Relaxed structures from a DFT study of these cases:
- bulk polar (Pca21) ZrO2; stress-free
- bulk hcp Ru; stress-free
- a shorted capacitor of polar (Pca21) ZrO2 (111) between Ru(0001) electrodes; 4 cation planes thick, hcp Ru strained to fit the film, abrupt single-domain model

They can include metastable forms, forms that only their symmetry keeps from distorting, and reference structures, such as a clean host or a free molecule. Many lattices were held, and may come from another functional. Learned potentials proposed many of the starting structures, and made any amorphous part.

A periodic stack of film and electrode (32 O, 42 Ru and 16 Zr atoms), relaxed in r2SCAN+rVV10 with its third lattice vector free:
90
Lattice="-3.5037 6.2559 0 -7.3049 0 0 1.4096 -2.8322 24.9464" pbc="T T T"
Zr -8.999 3.233 0.164
O -3.555 1.999 0.493
O -9.08 5.418 0.946
O -6.957 2.939 0.971
O -0.668 0.421 1.728
O -4.604 3.808 1.916
O -3.351 -0.008 2.081
O -1.866 3.217 2.282
O -5.518 1.185 2.763
Zr -3.585 2.052 2.79
Zr -7.331 2.103 2.921
Zr -8.721 5.31 3.01
Zr -5.195 5.369 3.108
O -6.985 4.121 3.518
O -1.777 1.218 3.854
O -3.227 5.138 3.914
O -4.169 2.588 4.654
O -4.559 -0.31 4.909
O -6.875 2.09 5.084
O -5.359 5.363 5.262
O -9.026 3.31 5.686
Zr -7.06 4.16 5.742
Zr -3.541 4.222 5.871
Zr -1.399 1.162 5.963
Zr -5.18 1.231 6.096
O -6.936 -0.021 6.511
O -5.301 3.348 6.811
O -3.211 1.13 6.899
O -7.759 4.861 7.479
O -7.983 1.824 7.878
O -3.13 4.194 8.019
O -5.341 1.281 8.298
O -1.67 -0.696 8.508
Zr -7.072 0.04 8.749
Zr -3.544 0.043 8.841
Zr -4.873 3.314 8.902
Zr -8.718 3.37 8.934
O -3.077 2.121 9.515
O -5.347 -0.844 9.641
O -6.773 3.723 9.575
Ru -7.628 0.723 11.627
Ru -2.441 2.433 11.558
Ru -6.92 3.423 11.606
Ru -5.547 -0.988 11.655
Ru -2.861 -0.151 11.709
Ru -4.964 1.633 11.677
Ru -4.384 4.362 11.652
Ru -8.574 3.693 13.624
Ru 0.184 -0.742 13.697
Ru -4.465 0.132 13.701
Ru -1.837 1.034 13.704
Ru -6.528 1.914 13.673
Ru -3.886 2.824 13.676
Ru -5.926 4.587 13.702
Ru -5.547 -1.069 15.768
Ru -2.911 -0.16 15.785
Ru -7.591 0.742 15.785
Ru -4.965 1.636 15.776
Ru -2.323 2.535 15.767
Ru -7.026 3.409 15.767
Ru -4.366 4.308 15.779
Ru -2.418 -1.662 17.896
Ru 0.182 -0.767 17.909
Ru -4.483 0.122 17.888
Ru -1.844 1.032 17.921
Ru -6.528 1.903 17.907
Ru -3.875 2.814 17.923
Ru -8.573 3.691 17.91
Ru -0.878 -1.969 20.039
Ru -5.556 -1.055 19.982
Ru -2.918 -0.163 19.979
Ru -7.613 0.712 20.036
Ru -4.937 1.612 20.006
Ru -6.985 3.417 19.979
Ru -2.333 2.519 20.067
Ru -4.953 -2.461 22.013
Ru -2.423 -1.683 22.003
Ru 0.211 -0.833 22.039
Ru -4.447 0.124 21.971
Ru -6.492 1.884 21.978
Ru -1.895 1.01 22.091
Ru -3.963 2.766 22.129
O -6.468 1.657 23.939
O -4.245 -1.773 24.1
O 0.328 -1.206 24.072
O -1.915 1.367 24.188
O -4.103 2.526 24.482
Zr -2.142 3.38 24.825
Zr -3.814 0.359 24.867
Zr -5.975 3.399 24.914
